Relaxed structures from a DFT study of these cases:
- Mg on In's site with added H near the interface of amorphous Al2O3 on amorphous In3GaZn2O8
- Mg on In's site near the interface of amorphous Al2O3 on amorphous In3GaZn2O8

They can include metastable forms and reference structures, such as a clean host or a free molecule. Learned potentials proposed many of the starting structures, and made any amorphous part.

A periodic cell (Al52Ga10HIn29MgO158Zn20), relaxed in r2SCAN:
271
Lattice="11 0 0 0 11 0 0 0 26.1985" pbc="T T T"
O 0.372 10.128 0.206
In 8.293 3.526 0.315
O 7.526 9.468 0.267
In 2.541 3.757 0.624
O 5.559 7.136 0.609
Zn 6.885 0.217 0.846
Zn 3.574 0.372 0.79
O 9.26 5.206 0.978
Ga 5.737 5.25 1.045
O 5.964 3.195 1.149
In 3.487 7.475 1.106
In 9.388 9.146 1.127
O 1.337 7.774 1.178
O 3.857 5.219 1.418
In 0.117 6.063 1.433
Zn 0.025 2.478 1.605
O 9.152 2.292 1.721
O 3.281 9.704 1.757
O 3.296 2.056 1.948
Zn 1.339 9.758 1.965
O 1.026 4.025 2.272
O 5.824 0.158 2.474
O 9.44 7.52 2.455
O 0.841 0.839 2.556
O 8.85 10.561 2.596
O 6.545 5.629 2.749
Zn 8.477 5.737 2.674
In 5.344 2.173 2.817
O 3.93 7.285 3.169
Zn 4.109 5.211 3.408
Ga 10.327 0.142 3.525
Ga 2.322 1.549 3.486
Zn 8.84 2.776 3.541
O 0.572 6.557 3.65
In 4.277 9.462 3.608
O 0.256 9.489 3.666
O 7.154 1.987 4.006
O 9.436 4.55 4.022
O 6.186 8.92 4.115
O 4.708 3.563 4.238
Ga 10.207 7.779 4.164
In 7.249 10.721 4.178
In 0.638 4.467 4.327
Zn 2.317 7.152 4.319
O 3.424 0.314 4.351
In 6.455 6.904 4.55
O 10.039 1.561 4.61
O 2.652 5.314 4.809
O 1.763 2.612 4.886
O 8.563 7.188 5.075
O 3.002 8.681 5.314
Zn 1.26 9.525 5.377
O 8.831 10.225 5.599
In 6.289 2.898 5.681
O 6.856 5.018 5.682
O 6.232 0.432 5.99
O 10.882 8.169 5.957
Zn 4.224 0.449 6.125
In 8.957 5.064 6.069
In 3.169 3.911 6.155
O 0.095 4.897 6.326
O 5.302 7.042 6.305
In 9.173 1.115 6.481
Zn 1.217 1.624 6.537
O 4.477 2.345 6.621
O 8.129 3.003 6.771
In 8.879 8.485 6.891
O 1.292 10.69 6.876
Zn 0.391 6.619 7.104
Zn 5.925 5.557 7.348
In 3.935 8.169 7.253
O 10.661 1.937 7.564
O 2.112 2.936 7.719
O 9.375 6.502 7.698
O 4.277 10.205 7.755
O 4.171 4.806 7.98
O 1.837 7.79 7.977
In 6.413 10.835 8.027
O 7.299 8.909 8.176
Ga 0.958 9.517 8.217
O 8.337 0.652 8.372
In 3.991 2.693 8.708
O 10.198 9.223 8.816
O 5.928 1.813 8.889
In 7.762 2.855 8.88
O 6.795 4.92 8.984
In 0.384 3.12 9.068
Zn 8.616 5.648 9.258
O 4.777 7.659 9.342
O 9.454 3.914 9.681
O 1.805 9.717 9.873
In 3.9 10.236 9.945
O 3.201 1.202 9.966
In 4.682 5.476 9.987
Zn 2.068 7.626 9.984
In 9.279 0.128 10.122
In 6.625 8.389 10.125
O 5.98 10.411 10.225
Ga 10.031 8.094 10.347
O 10.816 1.449 10.414
O 1.825 3.854 10.364
O 8.381 7.2 10.474
Zn 1.463 0.555 10.677
O 4.609 3.422 10.672
O 0.356 6.92 10.662
Zn 5.944 1.705 10.892
O 7.955 1.71 10.858
O 3.095 6.496 11.101
Ga 2.998 2.857 11.527
O 9.755 9.554 11.517
In 9.327 2.909 11.821
O 5.796 5.959 11.834
In 1.414 5.373 11.877
O 3.74 9.518 11.968
H 5.776 5.073 12.241
Zn 7.878 6.324 12.201
O 2.118 1.395 12.303
Mg 4.431 7.503 12.275
O 6.246 8.493 12.341
O 10.9 3.987 12.439
O 5.327 1.233 12.64
O 8.05 4.47 12.607
Zn 5.512 10.311 12.662
O 2.904 4.151 12.84
O 10.052 1.396 13.308
Ga 9.92 8.991 13.298
O 8.689 7.58 13.488
Ga 0.88 1.44 13.618
In 2.511 9.379 13.628
O 0.617 8.357 13.71
O 0.894 5.66 14.037
O 3.54 7.523 13.976
Ga 5.867 2.09 14.139
O 5.718 3.938 14.121
Al 10.973 4.199 14.169
Zn 3.928 4.7 14.241
Al 7.596 4.178 14.286
In 7.021 8.392 14.445
O 7.681 2.384 14.488
O 1.367 10.913 14.518
O 6.267 10.317 14.569
O 0.931 2.861 14.777
O 9.436 9.943 14.812
O 9.449 4.47 15.044
Al 0.738 7.088 14.956
In 9.162 1.077 15.209
O 7.289 5.682 15.333
O 3.059 9.354 15.725
O 5.223 1.542 15.843
Al 3.649 7.612 15.804
O 4.057 5.732 15.896
O 10.203 7.24 15.861
O 5.624 7.645 15.909
Al 8.967 5.959 15.966
Al 6.115 0.009 16.177
O 1.935 6.865 16.2
Al 1.806 10.494 16.227
O 2.977 3.494 16.342
Al 9.738 8.95 16.281
Al 5.778 5.822 16.382
Al 1.238 2.628 16.542
O 8.061 8.436 16.563
O 7.779 0.371 16.731
O 10.383 2.035 16.722
Al 2.378 5.168 16.682
O 2.039 1.097 16.869
Al 4.524 2.827 16.917
O 0.273 9.7 16.919
O 0.615 4.309 17.061
O 5.741 4.136 17.184
O 5.491 9.836 17.345
Al 9.774 3.567 17.405
Al 6.538 8.271 17.448
O 8.87 5.141 17.535
O 8.032 2.851 17.825
O 3.872 7.733 17.848
O 6.606 6.388 17.949
Al 7.255 4.419 18.11
O 2.585 10.23 18.23
Al 7.891 1.183 18.303
Al 4.091 9.393 18.317
O 4.208 1.975 18.414
O 2.534 5.303 18.439
Al 2.53 1.099 18.694
Al 0.824 9.605 18.657
O 1.415 2.559 18.777
Al 2.708 6.963 18.925
Al 1.095 4.37 19.07
O 1.31 7.982 19.144
O 6.464 0.58 19.176
O 10.173 3.483 19.21
O 6.818 8.552 19.213
O 9.306 0.859 19.339
O 10.142 9.085 19.279
Al 10.866 1.838 19.514
O 0.019 5.738 19.486
O 0.772 0.199 19.551
Al 7.195 6.82 19.664
Al 5.054 1.529 19.937
O 7.477 4.729 19.867
Al 10.651 7.434 19.914
Al 9.411 5.036 19.991
O 8.9 6.809 20.038
O 4.526 9.371 20.128
Al 6.37 9.991 20.282
Al 9.462 10.347 20.265
O 3.338 0.883 20.395
O 3.421 6.794 20.53
O 5.915 6.407 20.848
O 5.873 2.845 20.93
O 1.839 4.302 20.874
O 7.956 10.203 21.081
O 0.421 1.909 21.261
Al 6.099 4.656 21.291
Al 4.805 7.778 21.28
O 5.545 0.367 21.4
Al 0.933 0.197 21.45
Al 3.772 10.482 21.485
Al 2.93 5.5 21.611
O 0.138 7.439 21.628
O 2.056 9.833 21.553
O 9.763 4.668 21.703
O 10.393 10.415 21.744
O 6.154 8.778 21.959
Al 1.368 3.096 22.072
O 4.347 4.58 22.188
Al 6.423 1.71 22.257
Al 1.686 8.16 22.394
Al 0.122 5.773 22.553
O 3.617 8.29 22.578
O 8.113 2.179 22.684
Al 7.55 9.524 22.655
O 7.148 4.804 22.808
O 1.906 6.319 22.784
Al 8.717 3.913 22.911
O 2.76 2.403 22.977
O 0.67 4.066 23.309
O 3.948 10.906 23.315
Al 10.454 10.002 23.443
O 0.985 0.426 23.45
Al 4.116 3.411 23.506
O 8.98 8.886 23.48
O 7.021 0.009 23.626
O 5.557 2.377 23.677
Al 2.622 0.875 23.886
O 10.059 5.972 23.943
O 0.737 8.807 23.874
O 5 6.42 24.064
Al 8.357 1.262 24.234
Al 6.547 5.737 24.221
Al 4.114 7.875 24.206
Al 5.368 10.762 24.373
Al 9.275 7.397 24.473
O 9.79 0.299 24.577
O 9.287 3.478 24.557
O 7.559 7.089 24.834
O 5.359 9.06 24.82
Al 10.994 4.029 24.92
O 3.989 3.397 25.289
Al 0.484 0.69 25.365
O 2.799 8.049 25.354
O 2.315 0.741 25.576
Al 5.659 2.584 25.598
O 6.57 4.581 25.563
Al 1.002 8.45 25.647
O 7.424 1.766 25.655
O 5.155 0.749 25.838
O 0.364 2.431 25.833
Al 6.536 8.183 25.823
O 10.231 7.854 25.873
O 1.037 5.019 25.971

A periodic cell (Al52Ga10HIn29MgO158Zn20, charge -2), relaxed in r2SCAN:
271
Lattice="11 0 0 0 11 0 0 0 26.1985" pbc="T T T"
O 7.54 9.478 0.232
O 0.331 10.07 0.202
In 8.24 3.53 0.381
In 2.555 3.762 0.635
O 5.548 7.177 0.621
Zn 6.929 0.236 0.814
Zn 3.582 0.355 0.771
O 9.215 5.197 1.013
Ga 5.733 5.284 1.043
O 5.962 3.194 1.132
In 3.471 7.474 1.102
O 1.312 7.735 1.147
In 9.391 9.109 1.081
O 3.853 5.236 1.405
In 0.085 6.032 1.418
Zn 0.043 2.437 1.617
O 9.175 2.268 1.713
O 3.265 9.688 1.74
O 3.276 2.052 1.903
Zn 1.33 9.721 1.963
O 1.032 4.004 2.259
O 5.845 0.125 2.423
O 9.443 7.503 2.416
O 0.858 0.815 2.557
O 8.851 10.53 2.566
O 6.523 5.65 2.748
Zn 8.457 5.734 2.734
In 5.334 2.132 2.79
O 3.919 7.281 3.163
Zn 4.139 5.206 3.422
Ga 10.324 0.106 3.505
Ga 2.329 1.574 3.482
Zn 8.864 2.745 3.55
O 0.564 6.532 3.614
O 0.246 9.459 3.637
In 4.267 9.471 3.592
O 7.157 1.984 3.934
O 9.444 4.522 4.025
Ga 10.181 7.749 4.142
O 4.728 3.542 4.174
O 6.151 8.937 4.192
In 7.261 10.726 4.173
O 3.535 0.394 4.266
In 0.652 4.456 4.321
Zn 2.301 7.141 4.306
O 10.041 1.512 4.602
In 6.424 6.902 4.596
O 2.667 5.306 4.814
O 1.763 2.606 4.901
O 8.533 7.159 5.024
O 2.925 8.736 5.232
Zn 1.165 9.514 5.415
In 6.308 2.894 5.644
O 8.823 10.188 5.601
O 6.854 5.015 5.678
O 10.826 8.13 5.909
O 6.303 0.525 5.963
Zn 4.276 0.552 6.055
In 8.964 4.988 6.097
In 3.118 3.98 6.266
O 0.131 4.903 6.295
O 5.147 6.944 6.274
In 9.232 1.061 6.51
Zn 1.196 1.654 6.588
O 4.48 2.435 6.6
O 8.153 2.954 6.712
In 8.858 8.436 6.908
O 1.06 10.71 6.881
Zn 0.374 6.614 7.104
In 3.884 8.269 7.159
Zn 5.9 5.527 7.359
O 10.619 2.133 7.531
O 4.277 10.315 7.556
O 9.372 6.444 7.662
O 2.129 2.908 7.788
O 1.76 7.808 7.894
In 6.431 10.8 7.981
O 4.168 4.79 8.077
O 7.165 8.775 8.075
Ga 0.896 9.513 8.257
O 8.392 0.569 8.382
In 4.033 2.597 8.729
O 5.994 1.804 8.844
O 6.904 4.807 8.848
O 10.146 9.164 8.834
In 7.838 2.813 8.857
In 0.408 3.076 9.19
O 4.359 8.078 9.248
Zn 8.634 5.637 9.286
O 9.475 3.89 9.768
O 3.269 1.065 9.889
Zn 2.223 7.574 9.89
O 1.762 9.689 9.871
In 3.921 10.111 9.859
In 4.672 5.31 10.084
In 6.565 8.292 10.092
O 6.025 10.408 10.092
In 9.301 0.079 10.19
O 10.899 1.342 10.373
Ga 10.12 8.062 10.413
O 1.87 3.848 10.454
O 8.491 7.197 10.456
Zn 1.58 0.525 10.703
O 4.637 3.305 10.708
O 0.487 6.912 10.665
Zn 5.99 1.493 10.845
O 7.996 1.674 10.869
O 3.156 6.438 11.121
O 5.982 6.491 11.086
O 9.811 9.525 11.574
Ga 3.065 2.944 11.681
In 9.264 2.913 11.93
In 1.425 5.376 11.959
O 3.662 9.568 11.977
Zn 7.735 6.257 12.117
Mg 4.48 7.579 12.164
O 6.188 8.741 12.234
O 2.187 1.448 12.314
O 10.942 3.871 12.514
O 5.331 1.302 12.661
O 8.124 4.516 12.785
Zn 5.382 10.401 12.777
O 3.059 4.291 12.932
O 10.078 1.328 13.297
Ga 9.8 8.934 13.362
O 8.554 7.565 13.481
Ga 0.903 1.438 13.593
H 5.766 6.4 13.566
In 2.428 9.293 13.6
O 0.532 8.308 13.765
Zn 4.411 5.204 13.886
O 3.575 7.52 13.94
O 0.774 5.623 14.061
Ga 5.9 2.136 14.167
In 6.668 8.123 14.203
Al 10.938 4.118 14.265
O 7.734 2.302 14.435
O 5.835 3.948 14.396
Al 7.72 4.161 14.485
O 1.37 10.888 14.478
O 6.207 10.155 14.616
O 0.973 2.803 14.808
O 9.42 9.917 14.895
Al 0.674 7.034 15.003
In 9.222 1.057 15.229
O 9.472 4.143 15.298
O 7.384 5.644 15.566
O 3.052 9.319 15.717
Al 3.641 7.585 15.808
O 5.276 1.501 15.86
O 4.074 5.728 15.884
O 10.217 7.246 15.965
O 5.635 7.617 16.001
O 1.949 6.834 16.168
Al 1.814 10.481 16.172
Al 6.135 10.949 16.161
Al 9.769 8.968 16.345
O 2.994 3.44 16.414
Al 5.758 5.76 16.431
Al 8.718 6.432 16.46
Al 1.301 2.595 16.576
Al 2.45 5.128 16.621
O 7.805 0.294 16.74
O 10.441 1.964 16.795
O 8.192 8.192 16.828
O 2.099 1.047 16.852
Al 4.547 2.794 16.91
O 0.312 9.713 16.924
O 0.65 4.307 17.006
Al 9.793 3.637 17.159
O 5.703 4.123 17.3
O 5.517 9.822 17.389
Al 6.519 8.248 17.494
O 8.04 2.863 17.721
O 8.908 5.195 17.728
O 3.863 7.726 17.868
O 6.607 6.369 18.005
Al 7.253 4.388 18.147
Al 7.901 1.203 18.259
Al 4.099 9.377 18.331
O 2.615 10.226 18.284
O 4.238 1.931 18.414
O 2.538 5.296 18.403
Al 0.856 9.615 18.648
Al 2.568 1.09 18.674
O 1.454 2.549 18.719
Al 2.689 6.943 18.916
Al 1.07 4.368 18.977
O 10.218 3.5 19.092
O 6.49 0.608 19.176
O 1.315 7.995 19.153
O 10.142 9.099 19.246
O 9.293 0.876 19.318
O 6.785 8.538 19.26
Al 10.861 1.852 19.394
O 0.052 5.772 19.439
O 0.759 0.204 19.512
Al 7.187 6.811 19.708
Al 9.428 5.031 19.831
Al 5.07 1.543 19.948
O 7.455 4.707 19.899
Al 10.645 7.448 19.888
O 8.902 6.813 20.013
O 4.523 9.377 20.146
Al 9.457 10.365 20.23
Al 6.367 10.017 20.268
O 3.321 0.913 20.414
O 3.409 6.794 20.53
O 1.825 4.306 20.856
O 5.907 6.408 20.889
O 5.864 2.842 20.967
O 7.956 10.204 21.061
O 0.412 1.915 21.193
Al 6.112 4.646 21.303
Al 4.797 7.789 21.285
Al 0.928 0.212 21.382
O 5.547 0.374 21.383
O 2.049 9.843 21.539
Al 3.766 10.505 21.464
O 9.795 4.655 21.569
Al 2.907 5.497 21.601
O 0.107 7.464 21.609
O 10.391 10.426 21.709
Al 1.331 3.099 22.03
O 6.136 8.792 22.001
O 4.328 4.592 22.203
Al 6.47 1.695 22.286
Al 1.664 8.161 22.368
Al 0.061 5.764 22.461
O 3.583 8.269 22.578
Al 7.532 9.583 22.65
O 8.135 2.288 22.67
O 7.149 4.85 22.824
O 1.84 6.3 22.762
Al 8.792 4.09 22.922
O 2.715 2.418 22.989
O 0.586 4.035 23.289
O 3.943 10.918 23.287
O 0.962 0.426 23.428
Al 10.441 10.03 23.406
Al 4.098 3.403 23.494
O 8.962 8.922 23.466
O 7.001 0.091 23.568
O 5.547 2.388 23.679
O 9.793 5.902 23.736
Al 2.602 0.86 23.857
O 0.716 8.813 23.852
O 4.966 6.436 24.104
Al 8.496 1.498 24.245
Al 6.519 5.765 24.222
Al 4.1 7.904 24.204
Al 5.375 10.802 24.339
Al 9.22 7.392 24.397
O 9.792 0.329 24.566
O 9.302 3.37 24.575
O 7.519 7.126 24.822
O 5.335 9.101 24.82
Al 0.037 3.852 24.93
O 3.973 3.395 25.282
O 2.777 8.045 25.344
Al 0.493 0.614 25.355
O 2.316 0.627 25.543
O 7.427 1.79 25.647
Al 5.647 2.582 25.584
O 6.57 4.622 25.574
Al 0.98 8.411 25.615
O 5.153 0.762 25.823
O 0.414 2.338 25.849
O 10.225 7.769 25.795
Al 6.512 8.216 25.814
O 0.983 4.953 25.946

A periodic cell (Al52Ga10HIn29MgO158Zn20), relaxed in r2SCAN:
271
Lattice="11 0 0 0 11 0 0 0 26.1985" pbc="T T T"
O 7.543 9.478 0.241
O 0.336 10.071 0.199
In 8.255 3.52 0.391
In 2.563 3.765 0.639
O 5.559 7.17 0.632
Zn 6.93 0.24 0.808
Zn 3.588 0.355 0.76
O 9.218 5.19 1.025
Ga 5.744 5.279 1.054
In 3.477 7.465 1.097
O 1.32 7.734 1.149
In 9.397 9.107 1.083
O 5.977 3.196 1.154
O 3.864 5.229 1.42
In 0.091 6.03 1.411
Zn 0.062 2.429 1.615
O 9.193 2.248 1.716
O 3.276 9.692 1.735
O 3.301 2.048 1.906
Zn 1.339 9.715 1.951
O 1.04 3.998 2.261
O 5.87 0.116 2.441
O 9.453 7.495 2.418
O 0.876 0.803 2.568
O 8.867 10.518 2.585
Zn 8.46 5.731 2.736
In 5.342 2.127 2.805
O 6.523 5.643 2.777
O 3.945 7.284 3.16
Zn 4.154 5.207 3.424
Ga 10.341 0.103 3.514
Ga 2.36 1.549 3.469
Zn 8.889 2.733 3.542
O 0.586 6.523 3.618
O 0.258 9.447 3.633
In 4.303 9.477 3.561
O 7.172 1.982 3.95
O 9.452 4.513 4.034
Ga 10.206 7.74 4.13
O 4.726 3.538 4.218
O 6.161 8.944 4.243
In 7.287 10.712 4.168
O 3.601 0.41 4.279
In 0.665 4.454 4.321
Zn 2.33 7.138 4.294
O 10.036 1.496 4.626
In 6.433 6.905 4.606
O 2.678 5.304 4.83
O 1.788 2.594 4.874
O 8.556 7.14 5.031
O 2.971 8.742 5.217
Zn 1.194 9.493 5.376
In 6.35 2.904 5.644
O 8.856 10.164 5.604
O 6.869 5.013 5.718
O 10.866 8.103 5.905
O 6.407 0.527 6.029
Zn 4.361 0.531 6.059
In 8.981 5.009 6.086
In 3.175 3.896 6.186
O 0.134 4.858 6.323
O 5.167 6.938 6.298
In 9.14 1.042 6.507
Zn 1.203 1.586 6.492
O 4.56 2.404 6.64
O 8.157 2.973 6.794
In 8.901 8.421 6.88
O 1.218 10.665 6.856
Zn 0.419 6.584 7.085
In 3.902 8.294 7.126
Zn 5.874 5.491 7.362
O 10.639 1.974 7.486
O 4.33 10.342 7.628
O 2.15 2.838 7.717
O 9.385 6.439 7.678
O 1.81 7.784 7.874
O 7.174 8.768 8.007
O 4.186 4.738 8.127
In 6.46 10.794 8.056
Ga 0.937 9.482 8.209
O 8.389 0.589 8.472
In 4.022 2.585 8.724
O 10.186 9.159 8.779
In 7.808 2.815 8.905
O 5.97 1.742 8.973
In 0.384 3.016 9.044
O 6.865 4.84 8.951
O 4.362 8.068 9.231
Zn 8.657 5.641 9.289
O 9.51 3.905 9.768
Zn 2.345 7.565 9.842
O 1.815 9.698 9.828
In 6.553 8.168 9.916
In 3.953 10.147 9.878
O 3.259 1.127 10.032
In 4.811 5.262 10.113
O 6.078 10.21 10.247
In 9.251 0.15 10.307
Ga 10.164 8.081 10.331
O 10.862 1.401 10.411
O 1.814 3.681 10.377
O 8.515 7.235 10.447
O 0.552 6.938 10.57
Zn 1.484 0.456 10.659
O 4.63 3.295 10.761
Zn 5.993 1.745 10.979
O 7.993 1.797 10.957
O 3.218 6.371 11.122
O 5.991 6.569 11.174
Ga 3.009 2.714 11.573
O 9.915 9.524 11.567
In 1.456 5.297 11.668
In 9.33 3.116 11.915
O 3.693 9.449 11.965
Zn 7.778 6.439 12.178
Mg 4.525 7.551 12.206
O 2.104 1.261 12.343
O 10.825 4.394 12.628
O 5.262 1.187 12.657
O 7.923 4.565 12.654
Zn 5.493 10.308 12.662
O 2.796 4.074 12.833
O 6.154 8.549 12.756
O 10.028 1.512 13.281
Ga 9.942 8.884 13.333
O 8.671 7.551 13.546
In 2.408 9.424 13.544
Ga 0.84 1.396 13.626
H 2.91 6.633 13.846
O 0.635 8.183 13.763
O 3.456 7.428 13.928
Ga 5.893 1.855 14.235
O 5.554 3.732 14.207
Al 7.303 4.151 14.239
Al 0.102 4.249 14.353
Zn 3.724 4.242 14.43
O 7.672 2.404 14.477
O 1.238 10.844 14.527
In 7.103 8.608 14.569
O 1.265 5.508 14.73
O 6.379 10.609 14.661
O 0.967 2.793 14.787
O 9.422 9.924 14.805
In 9.149 1.101 15.208
Al 0.73 7.115 15.19
O 9.593 4.438 15.272
O 7.238 5.585 15.366
O 3.125 9.397 15.572
O 3.984 5.792 15.854
O 10.137 7.258 15.942
Al 3.678 7.679 15.923
O 5.604 7.678 15.909
O 5.237 1.563 15.994
Al 8.916 5.935 15.985
Al 1.846 10.478 16.216
Al 6.168 0.081 16.338
O 2.991 3.525 16.267
Al 9.709 8.996 16.338
Al 5.703 5.844 16.383
O 1.958 7.133 16.419
Al 2.257 5.25 16.539
Al 1.232 2.6 16.581
O 8.014 8.516 16.6
O 10.387 2.021 16.723
O 7.865 0.381 16.807
O 2.092 1.091 16.829
O 0.292 9.698 16.898
Al 4.505 2.875 16.974
O 0.616 4.297 17.064
O 5.68 4.196 17.233
Al 9.767 3.629 17.274
O 5.483 9.85 17.382
Al 6.49 8.267 17.485
O 8.85 5.203 17.603
O 8.01 2.901 17.767
O 6.58 6.425 17.943
O 3.937 7.772 17.883
Al 7.228 4.457 18.105
O 2.595 10.218 18.165
Al 7.917 1.259 18.338
O 2.517 5.317 18.337
Al 4.106 9.422 18.383
O 4.172 2.037 18.466
Al 0.826 9.616 18.637
Al 2.527 1.101 18.689
O 1.419 2.561 18.707
Al 2.687 6.966 18.863
Al 1.09 4.391 19
O 10.178 3.504 19.127
O 6.456 0.634 19.151
O 1.319 8.018 19.168
O 6.794 8.567 19.24
O 10.126 9.113 19.228
O 9.313 0.899 19.364
O 0.032 5.775 19.427
O 0.797 0.217 19.502
Al 10.864 1.872 19.471
Al 7.185 6.828 19.676
O 7.448 4.76 19.859
Al 9.412 5.051 19.882
Al 10.64 7.455 19.886
Al 5.051 1.573 19.966
O 8.898 6.829 20.003
O 4.514 9.397 20.152
Al 9.452 10.362 20.244
Al 6.363 10.023 20.291
O 3.317 0.887 20.394
O 3.409 6.799 20.485
O 1.835 4.305 20.831
O 5.91 6.429 20.868
O 5.879 2.865 20.963
O 7.952 10.233 21.07
O 0.438 1.918 21.213
Al 6.108 4.671 21.304
Al 4.792 7.789 21.274
Al 0.946 0.208 21.415
O 5.545 0.401 21.38
O 2.06 9.836 21.537
Al 3.772 10.507 21.487
O 9.794 4.662 21.588
Al 2.912 5.513 21.574
O 0.096 7.468 21.608
O 10.406 10.418 21.704
Al 1.354 3.116 22.041
O 6.132 8.819 21.969
O 4.329 4.611 22.188
Al 6.474 1.715 22.296
Al 1.664 8.164 22.363
Al 0.061 5.777 22.479
O 3.591 8.259 22.571
O 8.141 2.3 22.676
O 1.843 6.305 22.739
Al 7.526 9.592 22.657
O 7.151 4.866 22.82
Al 8.791 4.103 22.944
O 2.739 2.435 22.985
O 0.6 4.051 23.29
O 3.953 10.925 23.294
O 0.987 0.435 23.411
Al 10.434 10.018 23.406
Al 4.111 3.435 23.501
O 8.955 8.918 23.463
O 6.999 0.098 23.569
O 5.556 2.414 23.683
O 9.79 5.901 23.748
O 0.717 8.813 23.849
Al 2.619 0.881 23.863
O 4.964 6.425 24.111
Al 8.509 1.506 24.248
Al 6.521 5.762 24.233
Al 4.104 7.898 24.203
Al 9.216 7.392 24.406
Al 5.381 10.801 24.35
O 9.806 0.329 24.552
O 9.313 3.371 24.582
O 7.519 7.122 24.832
O 5.344 9.095 24.815
Al 0.049 3.852 24.933
Al 0.501 0.612 25.35
O 3.978 3.403 25.29
O 2.781 8.043 25.341
O 2.321 0.631 25.542
Al 5.66 2.599 25.589
O 6.572 4.607 25.578
Al 0.985 8.411 25.614
O 7.437 1.791 25.651
O 5.164 0.77 25.828
O 0.423 2.336 25.847
O 10.229 7.77 25.797
Al 6.516 8.214 25.823
O 0.992 4.955 25.948
